Relaxed structures from a DFT study of Co2(CO)8 adsorbed on α-cristobalite SiO2(101) with 4.9 single silanols per nm²

They can include metastable forms and reference structures, such as a clean host or a free molecule. Learned potentials proposed many of the starting structures, and made any amorphous part.

A slab (8 C, 2 Co, 16 H, 72 O and 32 Si atoms), relaxed in r2SCAN+rVV10 with the first 40 atoms held:
130
Lattice="12.8567 0 0 -2.0524 12.6918 0 0 0 29" pbc="T T F"
H 7.08 2.814 5
H 3.353 5.987 5
H -0.375 9.16 5
H 8.755 12.333 5
H 1.73 0.184 5.474
H 10.859 3.357 5.474
H 7.132 6.53 5.474
H 3.405 9.703 5.474
O 5.86 1.102 6.332
O 2.133 4.275 6.332
O 11.262 7.448 6.332
O 7.535 10.621 6.332
Si 6.589 2.542 6.355
Si 2.862 5.715 6.355
Si -0.866 8.888 6.355
Si 8.264 12.061 6.355
Si 2.254 0.294 6.843
O 9.267 0.518 6.773
Si 11.383 3.467 6.843
O 5.539 3.691 6.773
Si 7.656 6.64 6.843
O 1.812 6.864 6.773
Si 3.929 9.813 6.843
O 10.941 10.037 6.773
O 0 2.816 6.898
O 9.129 5.989 6.898
O 5.402 9.162 6.898
O 1.675 12.335 6.898
Si 5.232 0.017 7.345
O 2.383 1.84 7.29
Si 1.505 3.19 7.345
O 11.512 5.013 7.29
Si 10.634 6.363 7.345
O 7.785 8.186 7.29
Si 6.907 9.536 7.345
O 4.058 11.358 7.29
O 7.806 2.577 7.414
O 4.078 5.75 7.414
O 0.351 8.923 7.414
O 9.48 12.096 7.414
Si 10.782 11.24 7.848
Si 9.106 1.719 7.856
O 10.409 2.674 7.864
Si 5.378 4.892 7.853
O 6.68 5.848 7.864
Si 1.648 8.063 7.85
O 2.952 9.018 7.865
O -0.773 12.194 7.864
O 5.245 0.651 8.828
O 1.529 3.836 8.819
O 10.654 7.01 8.821
O 6.927 10.159 8.837
O 1.426 7.478 9.338
O 10.596 10.671 9.347
O 8.923 1.155 9.361
O 5.193 4.317 9.352
O 0.133 2.122 10.233
O 9.229 5.3 10.211
Si 4.606 0.398 10.284
Si 0.871 3.563 10.261
Si 9.995 6.726 10.26
O 5.483 8.496 10.263
Si 6.277 9.907 10.29
O 1.801 11.655 10.283
O 3.575 1.589 10.638
O -0.18 4.738 10.608
O 8.951 7.904 10.623
O 5.272 11.119 10.651
Si 9.418 1.349 10.894
Si 5.679 4.516 10.885
Si 1.931 7.648 10.866
Si 11.088 10.855 10.877
O 3.406 7.023 11.04
O 10.896 0.751 11.113
O 7.153 3.906 11.119
O -0.294 10.246 11.107
O 9.526 2.909 11.298
O 5.797 6.078 11.277
O 2.064 9.207 11.267
O -1.656 12.408 11.302
O 5.786 0.444 11.389
Si 12.441 1.109 11.384
O 2.043 3.616 11.374
Si 8.696 4.289 11.369
O 11.158 6.749 11.38
Si 4.928 7.437 11.364
O 7.442 9.904 11.418
Si 1.252 10.596 11.387
Si -0.389 5.874 11.749
O 8.381 0.552 11.847
Si 3.351 2.746 11.754
O 4.637 3.721 11.834
O 0.901 6.846 11.82
Si 8.773 9.047 11.756
O 10.051 10.031 11.801
Si 5.043 12.267 11.772
O -0.187 1.83 12.831
O 8.905 5.018 12.815
O 5.02 8.101 12.844
O 1.442 11.235 12.876
H 0.722 1.808 13.163
O 2.966 2.084 13.189
H 9.801 4.966 13.178
O -0.744 5.16 13.169
O 8.534 8.367 13.219
H 2.351 11.232 13.208
O 4.658 11.607 13.208
H -0.405 4.268 13.308
H 8.755 7.431 13.304
H 5.871 8.091 13.293
H 3.388 1.262 13.455
H 5.132 10.824 13.508
O -0.854 8.548 13.721
O 9.201 11.897 13.828
C -1.311 9.315 14.426
C 9.493 11.294 14.779
O 6.241 9.741 15.043
O 1.663 0.205 15.103
C -0.993 11.958 15.336
C 7.186 10.109 15.575
Co 10.958 10.458 15.662
C 9.64 9.15 16.273
Co 8.59 10.741 16.435
O 9.58 8.005 16.473
C 8.264 12.488 16.69
O 10.091 0.902 16.841
C -0.976 10.093 17.155
O -0.391 9.863 18.105
C 8.417 10.341 18.17
O 8.271 10.078 19.269

A slab (8 C, 2 Co, 16 H, 72 O and 32 Si atoms), relaxed in r2SCAN+rVV10 with the first 40 atoms held:
130
Lattice="12.8567 0 0 -2.0524 12.6918 0 0 0 29" pbc="T T F"
H 7.08 2.814 5
H 3.353 5.987 5
H -0.375 9.16 5
H 8.755 12.333 5
H 1.73 0.184 5.474
H 10.859 3.357 5.474
H 7.132 6.53 5.474
H 3.405 9.703 5.474
O 5.86 1.102 6.332
O 2.133 4.275 6.332
O 11.262 7.448 6.332
O 7.535 10.621 6.332
Si 6.589 2.542 6.355
Si 2.862 5.715 6.355
Si -0.866 8.888 6.355
Si 8.264 12.061 6.355
Si 2.254 0.294 6.843
O 9.267 0.518 6.773
Si 11.383 3.467 6.843
O 5.539 3.691 6.773
Si 7.656 6.64 6.843
O 1.812 6.864 6.773
Si 3.929 9.813 6.843
O 10.941 10.037 6.773
O 0 2.816 6.898
O 9.129 5.989 6.898
O 5.402 9.162 6.898
O 1.675 12.335 6.898
Si 5.232 0.017 7.345
O 2.383 1.84 7.29
Si 1.505 3.19 7.345
O 11.512 5.013 7.29
Si 10.634 6.363 7.345
O 7.785 8.186 7.29
Si 6.907 9.536 7.345
O 4.058 11.358 7.29
O 7.806 2.577 7.414
O 4.078 5.75 7.414
O 0.351 8.923 7.414
O 9.48 12.096 7.414
Si 1.651 8.066 7.85
Si 9.104 1.718 7.852
O 10.406 2.674 7.863
Si 5.376 4.891 7.854
O 6.679 5.847 7.864
O 2.953 9.021 7.864
Si 10.783 11.24 7.85
O -0.774 12.196 7.862
O 5.253 0.664 8.821
O 1.543 3.84 8.818
O 10.63 6.988 8.836
O 6.922 10.165 8.831
O 8.909 1.13 9.344
O 1.454 7.494 9.347
O 5.174 4.315 9.35
O 10.617 10.666 9.352
O 0.026 2.212 10.203
Si 0.846 3.607 10.247
O 1.744 11.703 10.246
Si 4.581 0.429 10.263
O 9.135 5.379 10.285
Si 9.96 6.773 10.288
O 5.448 8.52 10.259
Si 6.246 9.93 10.274
O 3.558 1.633 10.591
O -0.153 4.832 10.563
O 8.997 8.023 10.633
O 5.236 11.149 10.6
Si 9.379 1.36 10.877
Si 5.639 4.521 10.89
Si 1.921 7.712 10.881
Si 11.081 10.923 10.883
O 10.853 0.755 11.129
O 7.101 3.892 11.136
O 3.385 7.089 11.134
O 9.495 2.932 11.22
O -0.316 10.307 11.184
O -1.655 12.499 11.21
Si 12.394 1.164 11.346
O 5.762 6.088 11.261
O 2.053 9.277 11.256
O 5.741 0.452 11.389
O 1.987 3.6 11.394
Si 8.64 4.293 11.392
O 11.12 6.744 11.414
Si 4.932 7.465 11.386
O 7.396 9.948 11.411
Si 1.242 10.664 11.389
Si 3.314 2.746 11.746
Si -0.39 5.917 11.743
Si 5.007 12.275 11.745
O 8.333 0.577 11.832
O 4.576 3.751 11.837
O 0.842 6.964 11.827
Si 8.758 9.154 11.773
O 10.01 10.178 11.835
O -0.235 1.867 12.802
O 8.822 4.897 12.886
O 5.146 8.134 12.856
O 1.501 11.327 12.856
H 0.65 1.76 13.178
O 2.969 2.009 13.159
H -0.407 4.199 13.173
H 9.723 5.007 13.211
O -0.614 5.143 13.16
H 6.023 8.025 13.245
O 8.471 8.504 13.232
H 2.405 11.262 13.198
O 4.645 11.562 13.164
H 3.36 1.142 13.313
H 5.057 10.716 13.367
H 9.216 8.068 13.661
O 2.599 6.384 14.103
O 11.199 7.77 14.195
O -1.154 11.797 14.158
C 1.8 6.883 14.741
C -0.874 10.935 14.849
C -0.856 8.132 14.968
O 2.284 9.936 15.51
C 1.285 9.374 15.713
Co 0.657 7.536 15.948
Co -0.565 9.7 16.093
C -0.317 6.084 16.325
O 11.943 5.136 16.527
C 10.667 9.365 16.773
O 9.627 9.15 17.185
C 1.565 7.503 17.496
C -0.02 10.618 17.53
O 0.316 11.224 18.435
O 2.132 7.5 18.485

A slab (8 C, 2 Co, 16 H, 72 O and 32 Si atoms), relaxed in r2SCAN+rVV10 with the first 40 atoms held:
130
Lattice="12.8567 0 0 -2.0524 12.6918 0 0 0 29" pbc="T T F"
H 7.08 2.814 5
H 3.353 5.987 5
H -0.375 9.16 5
H 8.755 12.333 5
H 1.73 0.184 5.474
H 10.859 3.357 5.474
H 7.132 6.53 5.474
H 3.405 9.703 5.474
O 5.86 1.102 6.332
O 2.133 4.275 6.332
O 11.262 7.448 6.332
O 7.535 10.621 6.332
Si 6.589 2.542 6.355
Si 2.862 5.715 6.355
Si -0.866 8.888 6.355
Si 8.264 12.061 6.355
Si 2.254 0.294 6.843
O 9.267 0.518 6.773
Si 11.383 3.467 6.843
O 5.539 3.691 6.773
Si 7.656 6.64 6.843
O 1.812 6.864 6.773
Si 3.929 9.813 6.843
O 10.941 10.037 6.773
O 0 2.816 6.898
O 9.129 5.989 6.898
O 5.402 9.162 6.898
O 1.675 12.335 6.898
Si 5.232 0.017 7.345
O 2.383 1.84 7.29
Si 1.505 3.19 7.345
O 11.512 5.013 7.29
Si 10.634 6.363 7.345
O 7.785 8.186 7.29
Si 6.907 9.536 7.345
O 4.058 11.358 7.29
O 7.806 2.577 7.414
O 4.078 5.75 7.414
O 0.351 8.923 7.414
O 9.48 12.096 7.414
Si 9.105 1.721 7.85
O 10.409 2.673 7.866
Si 5.373 4.892 7.852
O 6.681 5.841 7.865
Si 1.653 8.066 7.851
O 2.954 9.023 7.862
Si 10.779 11.236 7.852
O -0.775 12.192 7.864
O 5.273 0.652 8.828
O 1.507 3.822 8.83
O 10.669 6.978 8.837
O 6.942 10.176 8.823
O 5.13 4.329 9.345
O 10.579 10.651 9.344
O 8.905 1.156 9.351
O 1.48 7.501 9.352
O 9.208 5.31 10.246
O 5.537 8.455 10.22
O 1.749 11.674 10.213
Si 4.603 0.389 10.266
O 0.102 2.155 10.294
Si 0.874 3.581 10.293
Si 10.017 6.715 10.287
Si 6.291 9.887 10.264
O 3.594 1.594 10.617
O 8.993 7.92 10.622
O 5.244 11.067 10.616
O -0.141 4.78 10.658
Si 9.39 1.338 10.883
Si 5.652 4.492 10.869
Si 1.966 7.714 10.883
Si 11.072 10.842 10.876
O 7.123 3.848 10.992
O 10.864 0.731 11.103
O 3.437 7.096 11.123
O -0.306 10.234 11.087
O 9.484 2.889 11.328
Si 8.638 4.267 11.346
O 5.797 6.047 11.291
O 2.096 9.281 11.266
Si 1.228 10.638 11.35
O -1.673 12.405 11.26
O 5.757 0.362 11.403
Si 12.409 1.093 11.391
O 2.062 3.598 11.387
O 11.163 6.714 11.425
Si 4.989 7.441 11.37
O 7.452 9.922 11.389
Si 5.035 12.203 11.749
O 8.35 0.521 11.821
Si 3.359 2.716 11.764
O 4.638 3.702 11.85
Si -0.329 5.918 11.806
O 0.905 6.959 11.828
Si 8.768 9.053 11.757
O 10.045 10.04 11.832
O 8.768 4.993 12.799
O 5.215 8.164 12.818
O 1.406 11.348 12.811
O 12.559 1.712 12.888
H 0.604 1.851 13.209
O 3.006 1.991 13.176
H 6.116 8.111 13.167
O 8.412 8.345 13.18
H 4.984 10.551 13.249
H 2.276 11.257 13.217
O 4.781 11.494 13.198
H 3.294 1.078 13.288
O -0.407 5.287 13.288
H 8.796 7.475 13.338
H 9.219 4.477 13.479
H 11.911 4.507 13.452
O 8.533 11.979 13.759
O 6.827 2.273 14.067
O 10.41 3.31 14.429
C 7.922 12.687 14.406
C 7.674 1.803 14.667
C 10.181 2.5 15.252
Co 9 1.005 15.54
O 0.574 1.595 15.895
C 6.116 12.239 16.166
C 12.38 1.738 16.311
O 5.548 11.324 16.533
Co 10.749 2.02 16.997
C 8.828 1.736 17.293
C 10.748 3.678 17.638
O 8.05 1.901 18.142
O 10.79 4.738 18.055
C 11.03 0.951 18.415
O 11.205 0.279 19.317

A slab (8 C, 2 Co, 16 H, 72 O and 32 Si atoms), relaxed in r2SCAN+rVV10 with the first 40 atoms held:
130
Lattice="12.8567 0 0 -2.0524 12.6918 0 0 0 29" pbc="T T F"
H 7.08 2.814 5
H 3.353 5.987 5
H -0.375 9.16 5
H 8.755 12.333 5
H 1.73 0.184 5.474
H 10.859 3.357 5.474
H 7.132 6.53 5.474
H 3.405 9.703 5.474
O 5.86 1.102 6.332
O 2.133 4.275 6.332
O 11.262 7.448 6.332
O 7.535 10.621 6.332
Si 6.589 2.542 6.355
Si 2.862 5.715 6.355
Si -0.866 8.888 6.355
Si 8.264 12.061 6.355
Si 2.254 0.294 6.843
O 9.267 0.518 6.773
Si 11.383 3.467 6.843
O 5.539 3.691 6.773
Si 7.656 6.64 6.843
O 1.812 6.864 6.773
Si 3.929 9.813 6.843
O 10.941 10.037 6.773
O 0 2.816 6.898
O 9.129 5.989 6.898
O 5.402 9.162 6.898
O 1.675 12.335 6.898
Si 5.232 0.017 7.345
O 2.383 1.84 7.29
Si 1.505 3.19 7.345
O 11.512 5.013 7.29
Si 10.634 6.363 7.345
O 7.785 8.186 7.29
Si 6.907 9.536 7.345
O 4.058 11.358 7.29
O 7.806 2.577 7.414
O 4.078 5.75 7.414
O 0.351 8.923 7.414
O 9.48 12.096 7.414
Si 9.1 1.718 7.848
O 10.407 2.669 7.865
Si 5.38 4.893 7.852
O 6.68 5.851 7.862
Si 1.651 8.064 7.852
O 2.952 9.021 7.864
Si 10.78 11.239 7.855
O -0.774 12.193 7.865
O 5.238 0.651 8.828
O 1.539 3.812 8.832
O 10.65 7.001 8.828
O 6.936 10.187 8.819
O 8.853 1.14 9.334
O 1.463 7.481 9.348
O 5.209 4.319 9.351
O 10.598 10.681 9.365
O 0.037 2.173 10.23
O 5.477 8.525 10.225
Si 4.58 0.418 10.278
Si 0.867 3.566 10.275
O 9.211 5.342 10.265
Si 10.003 6.754 10.281
Si 6.262 9.94 10.258
O 1.75 11.687 10.28
O 3.563 1.622 10.621
O -0.147 4.781 10.596
O 8.999 7.97 10.635
O 5.247 11.146 10.599
Si 9.361 1.336 10.856
Si 5.678 4.542 10.886
Si 1.945 7.682 10.882
Si 11.062 10.898 10.902
O 10.827 0.686 11.01
O 3.426 7.094 11.12
O 9.518 2.898 11.237
O 7.143 3.921 11.153
O 5.812 6.112 11.246
O -0.328 10.29 11.172
Si 12.341 1.13 11.339
O 2.036 9.248 11.261
O -1.696 12.462 11.299
O 5.749 0.438 11.393
O 2.007 3.555 11.419
Si 8.695 4.281 11.388
O 11.175 6.771 11.396
Si 4.968 7.481 11.363
O 7.424 9.951 11.383
Si 1.229 10.635 11.402
O 8.329 0.572 11.838
Si 3.369 2.745 11.782
O 4.599 3.793 11.822
Si -0.367 5.895 11.75
O 0.918 6.872 11.83
Si 8.747 9.107 11.759
Si 5.01 12.263 11.751
O 10.013 10.115 11.859
O 12.454 1.852 12.797
O 5.187 8.171 12.825
O 8.94 4.928 12.862
O 1.451 11.27 12.888
O 3.246 2.064 13.243
H 9.853 4.906 13.179
O -0.714 5.163 13.164
H 6.085 8.117 13.179
O 8.395 8.437 13.201
H 2.374 11.364 13.169
O 4.653 11.531 13.162
H 2.993 1.137 13.3
H -0.352 4.279 13.294
H 5.031 10.658 13.313
H 0.169 1.392 13.428
H 8.841 7.624 13.456
O -0.523 8.51 13.791
O 7.902 11.727 13.932
O 1.109 -0.001 14.25
C -0.663 9.269 14.627
C 8.693 11.753 14.752
C -1.401 11.938 15.028
Co -0.898 10.385 15.997
O 9.446 8.913 16.122
C 10.086 9.884 16.062
Co 9.858 11.795 16.101
C 0.69 11.185 16.177
O 1.723 11.657 16.245
C 12.167 0.836 16.465
O 12.3 1.949 16.663
C -0.722 9.475 17.532
C 8.938 11.528 17.612
O -0.602 8.894 18.504
O 8.328 11.368 18.56

The free adsorbate (8 C, 2 Co and 8 O atoms), relaxed in r2SCAN+rVV10:
18
pbc="F F F"
Co -1.189 0.19 0.348
C -1.554 1.937 0.497
O -1.812 3.042 0.585
C -2.606 -0.543 -0.438
O -3.545 -0.989 -0.904
C -1.362 -0.1 2.107
O -1.488 -0.287 3.223
C -0.13 -1.428 0.303
O -0.229 -2.556 0.573
Co 1.195 -0.179 -0.335
C 1.726 -1.182 -1.704
O 2.117 -1.81 -2.571
C 2.182 -0.678 1.073
O 2.822 -1.009 1.954
C -0.275 0.642 -1.29
O -0.48 1.176 -2.303
C 2.039 1.392 -0.5
O 2.59 2.382 -0.618
